Relaxed surfaces of ZrSbYNaBr (I4/mmm)

Miller indices refer to the conventional cell with roughly a = 4.2 Å, c = 29.6 Å. A slab's termination, or an adsorbate's site, needn't be the most stable one. Unless it was free, the lattice is the bulk crystal's, which may come from another functional.

A (001) slab with Cl added as an adsorbate (4 Br, 1 Cl, 4 Na, 4 Sb, 4 Y and 4 Zr atoms), relaxed in RPBE with the first 12 atoms held:
21
Lattice="4.3767 4.3767 0 -4.3767 4.3767 0 0 0 26.9497" pbc="T T F"
Br 0 0 6.384
Br 0 4.377 6.384
Na -2.188 2.188 6.745
Na 2.188 2.188 6.745
Y 0 0 9.449
Y 0 4.377 9.449
Sb -2.188 2.188 10.013
Sb 2.188 2.188 10.013
Zr 0 2.188 12.225
Zr -2.188 4.377 12.225
Zr 2.188 4.377 12.225
Zr 0 6.565 12.225
Sb -2.175 2.188 14.465
Sb 2.175 2.188 14.465
Y 0 4.391 15.151
Y 0 8.739 15.151
Br 0 4.573 17.969
Br 0 8.557 17.969
Na -1.946 2.188 19.236
Na 1.946 2.188 19.236
Cl 0 2.188 20.937

A (001) slab with Cl added as an adsorbate (4 Br, 1 Cl, 4 Na, 4 Sb, 4 Y and 4 Zr atoms), relaxed in RPBE with the first 12 atoms held:
21
Lattice="4.3767 4.3767 0 -4.3767 4.3767 0 0 0 26.9497" pbc="T T F"
Br 0 0 6.384
Br 0 4.377 6.384
Na -2.188 2.188 6.745
Na 2.188 2.188 6.745
Y 0 0 9.449
Y 0 4.377 9.449
Sb -2.188 2.188 10.013
Sb 2.188 2.188 10.013
Zr 0 2.188 12.225
Zr -2.188 4.377 12.225
Zr 2.188 4.377 12.225
Zr 0 6.565 12.225
Sb -2.188 2.188 14.462
Sb 2.188 2.188 14.47
Y 0 0 15.155
Y 0 4.377 15.155
Br 0 0 17.957
Br 0 4.377 17.957
Na 2.188 2.188 18.381
Na -2.188 2.188 19.958
Cl 2.188 2.188 20.894

A (001) slab (4 Br, 4 Na, 4 Sb, 4 Y and 4 Zr atoms), relaxed in RPBE with the first 12 atoms held:
20
Lattice="4.3767 4.3767 0 -4.3767 4.3767 0 0 0 26.9497" pbc="T T F"
Br 0 0 6.384
Br 0 4.377 6.384
Na -2.188 2.188 6.745
Na 2.188 2.188 6.745
Y 0 0 9.449
Y 0 4.377 9.449
Sb -2.188 2.188 10.013
Sb 2.188 2.188 10.013
Zr 0 2.188 12.225
Zr -2.188 4.377 12.225
Zr 2.188 4.377 12.225
Zr 0 6.565 12.225
Sb -2.188 2.188 14.435
Sb 2.188 2.188 14.435
Y 0 0 15.002
Y 0 4.377 15.002
Na -2.188 2.188 17.702
Na 2.188 2.188 17.702
Br 0 0 18.065
Br 0 4.377 18.065
